Relaxed structures: P21/c TlAsS2(001) on Pm-3m BaSnO3(100)

1 cell of TlAsS2(001) on 4 of BaSnO3(100), with [100] along [011]; the film is strained by +2.7% and −4.5% in the plane and +1.7% along its normal. The learned potential PET-MAD placed the film on the substrate, for up to three pairs of terminations. DFT then relaxed up to 6 Å on each side of the interface, with the rest of the substrate held and the rest of the film rigid, and the same atoms of each slab alone.

The interface (16 As, 20 Ba, 60 O, 32 S, 20 Sn and 16 Tl atoms), relaxed in r2SCAN+rVV10:
164
Lattice="4.1233 4.1233 0 -8.2465 8.2465 0 0 0 57.6" pbc="T T F"
O 2.059 2.06 7.276
O -2.065 6.183 7.276
O 2.059 6.183 7.276
O -2.065 10.307 7.276
Ba -4.122 4.122 7.4
Ba 0.001 4.122 7.4
Ba -8.245 8.245 7.4
Ba -4.122 8.245 7.4
O 0 2.06 9.337
Sn 2.06 2.059 9.315
O -2.061 4.122 9.337
O 2.062 4.122 9.337
O -4.123 6.183 9.337
Sn -2.063 6.183 9.315
O 0 6.183 9.337
Sn 2.061 6.183 9.315
O -6.184 8.245 9.337
O -2.061 8.245 9.337
O -4.123 10.306 9.337
Sn -2.063 10.306 9.315
O -2.063 2.062 11.386
O 2.061 2.062 11.386
Ba -0.003 4.12 11.415
Ba 4.121 4.12 11.415
O -6.186 6.185 11.386
O -2.063 6.185 11.386
Ba -4.126 8.244 11.415
Ba -0.002 8.244 11.415
Sn -2.062 2.062 13.449
O 0 2.062 13.449
Sn 2.062 2.062 13.449
O -2.062 4.123 13.449
O 2.062 4.123 13.449
Sn -6.185 6.185 13.449
O -4.123 6.185 13.449
Sn -2.062 6.185 13.449
O 0 6.185 13.449
O -6.185 8.246 13.449
O -2.062 8.246 13.449
O -4.123 10.308 13.449
Ba 0 0 15.511
O -2.062 2.062 15.511
O 2.062 2.062 15.511
Ba -4.123 4.123 15.511
Ba 0 4.123 15.511
O -6.185 6.185 15.511
O -2.062 6.185 15.511
Ba -4.123 8.246 15.511
Sn -2.062 2.062 17.573
O 0 2.062 17.573
Sn 2.062 2.062 17.573
O -2.062 4.123 17.573
O 2.062 4.123 17.573
Sn -6.185 6.185 17.573
O -4.123 6.185 17.573
Sn -2.062 6.185 17.573
O 0 6.185 17.573
O -6.185 8.246 17.573
O -2.062 8.246 17.573
O -4.123 10.308 17.573
Ba 0 0 19.634
O -2.062 2.062 19.634
O 2.062 2.062 19.634
Ba -4.123 4.123 19.634
Ba 0 4.123 19.634
O -6.185 6.185 19.634
O -2.062 6.185 19.634
Ba -4.123 8.246 19.634
O 0.005 2.054 21.677
Sn 2.065 2.068 21.691
O -2.056 4.128 21.734
O 2.058 4.123 21.655
O -4.123 6.17 21.694
Sn -2.063 6.189 21.698
O -0.001 6.19 21.696
Sn 2.065 6.18 21.689
O -6.163 8.242 21.732
O -2.074 8.244 21.653
O -4.12 10.322 21.689
Sn -2.061 10.3 21.695
O 2.053 2.109 23.748
O 2.086 6.118 23.739
Ba -0.008 8.226 23.743
Ba -4.136 8.255 23.746
Ba 0.001 0.017 23.754
Ba 0.019 4.112 23.76
O -2.06 6.307 23.774
O -2.066 10.201 23.765
O -2.085 4.083 25.607
O -4.141 6.245 25.689
O -6.224 8.285 25.698
O -4.082 10.233 25.707
Sn -2.067 2.07 25.783
O 0.027 2.116 25.819
O 2.165 4.131 25.801
Sn -2.12 6.072 25.806
O -0.007 6.13 25.771
Sn -6.178 6.276 25.805
Sn -6.138 10.322 25.801
O -1.789 8.232 26.054
As -0.814 8.143 27.677
Tl 0.059 0.097 27.866
Tl 0.167 4.237 27.86
S -2.038 6.354 28.317
S -1.853 2.267 28.435
S -2.124 9.979 28.425
S -5.899 10.19 28.517
As -4.205 8.615 28.616
As 1.655 6.53 30.578
S -0.036 7.927 30.602
S -4.184 8.348 30.783
S 0.617 4.425 30.935
As 2.344 2.925 31.021
S -4.133 12.357 30.962
Tl -2.339 6.151 31.538
Tl -6.197 6.24 31.919
Tl -0.043 1.992 33.361
Tl 0.149 6.323 33.949
S 2.118 4.069 34.242
As -4.614 9.335 34.387
S -6.413 8.107 34.56
S -2.848 7.867 34.754
S -2.143 4.468 34.963
As -3.995 5.886 35.131
As 2.184 3.809 36.41
S -4.649 10.218 36.561
S 0.183 2.698 36.775
S -0.052 6.238 36.979
As -1.297 4.444 37.143
S -4.297 5.957 37.29
Tl -6.534 7.96 37.581
Tl -2.191 8.123 38.176
Tl 2.014 6.13 39.42
Tl -5.999 10.444 40.014
S -0.005 4.181 40.31
As -2.995 5.686 40.46
S -0.123 8.022 40.614
S -4.472 7.445 40.816
S -7.881 8.177 41.027
As -2.346 10.458 41.194
As -0.279 4.248 42.473
S -2.136 5.658 42.632
S -1.421 2.263 42.843
S -6.105 10.271 43.033
As 0.342 0.797 43.206
S -2.267 10.178 43.361
Tl -0.3 7.922 43.642
Tl -4.234 8.138 44.237
Tl 2.047 3.986 45.53
Tl -1.946 4.065 46.083
S 0.106 1.927 46.436
As -6.612 7.27 46.627
S -4.282 10.138 46.739
S -4.85 5.758 47.021
S -0.173 6.39 47.021
As -1.933 7.913 47.228
As 0.033 1.658 48.602
S 2.194 4.556 48.807
S -6.688 8.12 48.788
S -2.106 3.897 49.14
As 0.702 6.262 49.2
S -2.258 7.883 49.391
Tl -4.442 9.98 49.805
Tl -4.095 5.715 50.266

The strained slab of P21/c TlAsS2(001) alone (16 As, 32 S and 16 Tl atoms), relaxed in r2SCAN+rVV10:
64
Lattice="4.1233 4.1233 0 -8.2465 8.2465 0 0 0 36" pbc="T T F"
Tl -0.118 4.364 6.588
Tl -8.039 8.352 7.09
S -1.946 2.187 7.418
As -0.85 7.913 7.586
S -2.163 6.154 7.669
S -2.332 9.637 7.976
S -5.809 10.211 8.021
As -4.3 8.4 8.215
As 1.825 6.298 9.568
S 0.609 4.31 9.793
S 0.033 7.791 9.755
S -4.083 12.328 10.065
As 2.372 2.816 10.175
S -4.344 8.106 10.376
Tl -2.306 5.978 10.728
Tl -2.197 10.204 11.275
Tl -0.012 1.936 12.56
Tl 0.18 6.268 13.147
S 2.149 4.013 13.441
As -4.582 9.28 13.586
S -6.382 8.052 13.759
S -2.816 7.811 13.953
S -2.111 4.413 14.162
As -3.964 5.83 14.329
As 2.215 3.753 15.609
S -4.618 10.162 15.76
S 0.215 2.642 15.974
S -0.021 6.182 16.178
As -1.265 4.389 16.341
S -4.266 5.901 16.489
Tl -6.503 7.904 16.78
Tl -2.159 8.068 17.375
Tl 2.046 6.075 18.619
Tl -5.968 10.388 19.212
S 0.026 4.125 19.509
As -2.964 5.63 19.659
S -0.092 7.966 19.813
S -4.441 7.389 20.014
S -7.85 8.121 20.226
As -2.314 10.402 20.393
As -0.247 4.192 21.672
S -2.104 5.602 21.83
S -1.389 2.207 22.042
S -6.074 10.216 22.232
As 0.373 0.741 22.404
S -2.236 10.123 22.559
Tl -0.269 7.867 22.841
Tl -4.202 8.082 23.436
Tl 2.079 3.93 24.728
Tl -1.915 4.01 25.282
S 0.137 1.871 25.635
As -6.581 7.215 25.825
S -4.25 10.082 25.937
S -4.819 5.702 26.219
S -0.142 6.335 26.22
As -1.902 7.857 26.427
As 0.064 1.603 27.801
S 2.225 4.5 28.006
S -6.657 8.064 27.987
S -2.075 3.841 28.339
As 0.733 6.207 28.398
S -2.227 7.827 28.59
Tl -4.411 9.924 29.004
Tl -4.064 5.66 29.464

The interface (16 As, 20 Ba, 60 O, 32 S, 20 Sn and 16 Tl atoms), relaxed in r2SCAN+rVV10:
164
Lattice="4.1233 4.1233 0 -8.2465 8.2465 0 0 0 57.6" pbc="T T F"
O -0.001 2.059 7.006
Sn 2.06 2.06 7.025
O -2.059 4.122 7.006
O 2.064 4.122 7.006
O -4.124 6.182 7.006
Sn -2.063 6.184 7.025
O -0.001 6.182 7.006
Sn 2.06 6.184 7.025
O -6.182 8.245 7.006
O -2.059 8.245 7.006
O -4.124 10.306 7.006
Sn -2.063 10.307 7.025
Ba -0.002 4.12 8.997
Ba -4.125 8.243 8.997
Ba -0.002 8.243 8.997
Ba -4.125 12.366 8.997
O 2.062 2.061 9.051
O -2.062 6.184 9.051
O 2.062 6.184 9.051
O -2.062 10.307 9.051
O 0.001 2.061 11.107
O -2.059 4.122 11.108
O 2.064 4.122 11.108
O -4.122 6.184 11.107
Sn -2.061 6.183 11.113
O 0.001 6.184 11.107
Sn 2.062 6.183 11.113
O -6.183 8.245 11.108
O -2.059 8.245 11.108
Sn -6.184 10.306 11.113
O -4.123 10.308 11.107
Sn -2.061 10.306 11.113
Ba 0 0 13.168
O -2.062 2.062 13.168
O 2.062 2.062 13.168
Ba -4.123 4.123 13.168
Ba 0 4.123 13.168
O -6.185 6.185 13.168
O -2.062 6.185 13.168
Ba -4.123 8.246 13.168
Sn -2.062 2.062 15.229
O 0 2.062 15.229
Sn 2.062 2.062 15.229
O -2.062 4.123 15.229
O 2.062 4.123 15.229
Sn -6.185 6.185 15.229
O -4.123 6.185 15.229
Sn -2.062 6.185 15.229
O 0 6.185 15.229
O -6.185 8.246 15.229
O -2.062 8.246 15.229
O -4.123 10.308 15.229
Ba 0 0 17.291
O -2.062 2.062 17.291
O 2.062 2.062 17.291
Ba -4.123 4.123 17.291
Ba 0 4.123 17.291
O -6.185 6.185 17.291
O -2.062 6.185 17.291
Ba -4.123 8.246 17.291
Sn -2.062 2.062 19.352
O 0 2.062 19.352
Sn 2.062 2.062 19.352
O -2.062 4.123 19.352
O 2.062 4.123 19.352
Sn -6.185 6.185 19.352
O -4.123 6.185 19.352
Sn -2.062 6.185 19.352
O 0 6.185 19.352
O -6.185 8.246 19.352
O -2.062 8.246 19.352
O -4.123 10.308 19.352
Ba 0.002 0.002 21.397
O -2.053 2.052 21.409
O 2.056 2.073 21.414
Ba 0.002 4.123 21.394
O -2.061 6.184 21.404
Ba -4.126 8.249 21.402
Ba -0.003 8.246 21.399
O -2.071 10.311 21.409
O -2.054 4.119 23.447
O -4.126 6.179 23.437
O -0.001 6.184 23.443
Sn -2.06 2.068 23.478
O 0.001 2.063 23.484
Sn 2.068 2.07 23.495
O 2.07 4.13 23.487
Sn -6.183 6.182 23.481
Sn -2.067 6.179 23.473
O -2.078 8.243 23.451
O -6.178 8.256 23.456
O -4.127 10.324 23.468
Ba -0.005 4.189 25.397
Ba -8.141 8.222 25.397
Ba -4.065 8.182 25.446
Ba -0.039 8.262 25.447
O -6.186 6.203 25.508
O -2.083 6.178 25.509
O 1.998 6.204 25.523
O 2.034 2.052 25.55
Tl -1.476 2.058 27.929
Tl -5.488 10.361 28.081
S 0.683 4.213 28.617
As -2.239 5.796 28.595
S -3.575 4.031 28.679
S -3.755 7.526 28.87
S -7.243 8.144 29.079
As -5.769 6.324 29.219
As 0.311 4.253 30.772
S -1.516 5.709 30.844
S -0.814 2.236 31.124
S -5.529 10.291 31.249
As -7.274 8.993 31.309
S -5.704 6.061 31.387
Tl -3.796 3.868 31.818
Tl -3.635 8.219 32.365
Tl 2.615 4.055 33.655
Tl -1.316 4.263 34.242
S 0.653 2.009 34.536
As -6.079 7.275 34.681
S -3.755 10.171 34.854
S -4.313 5.807 35.048
S 0.516 6.532 35.257
As -1.337 7.949 35.424
As 0.719 1.749 36.704
S -6.114 8.158 36.855
S 2.842 4.761 37.069
S -1.517 4.178 37.273
As 1.362 6.508 37.436
S -1.639 8.02 37.584
Tl -3.876 10.023 37.875
Tl -3.656 6.063 38.47
Tl 0.549 4.07 39.714
Tl -7.464 8.384 40.307
S -1.47 2.121 40.603
As -0.337 7.749 40.754
S -1.588 5.962 40.908
S -1.814 9.508 41.109
S -5.223 10.24 41.321
As -3.811 8.398 41.488
As -1.744 2.188 42.767
S 0.523 7.721 42.925
S 1.238 4.326 43.137
S -7.57 8.211 43.327
As -5.247 11.107 43.499
S -3.732 8.118 43.654
Tl -1.765 5.862 43.936
Tl -5.699 6.077 44.53
Tl 0.582 1.925 45.823
Tl 0.712 6.128 46.377
S 2.764 3.99 46.73
As -3.954 9.333 46.92
S -5.747 8.078 47.032
S -1.638 4.33 47.315
S -2.192 7.821 47.314
As -3.398 5.853 47.522
As 2.691 3.721 48.896
S 0.729 2.496 49.101
S -4.03 10.183 49.082
S 0.552 5.96 49.434
As -0.763 4.202 49.493
S -3.723 5.822 49.685
Tl -5.907 7.92 50.099
Tl -1.437 7.779 50.559
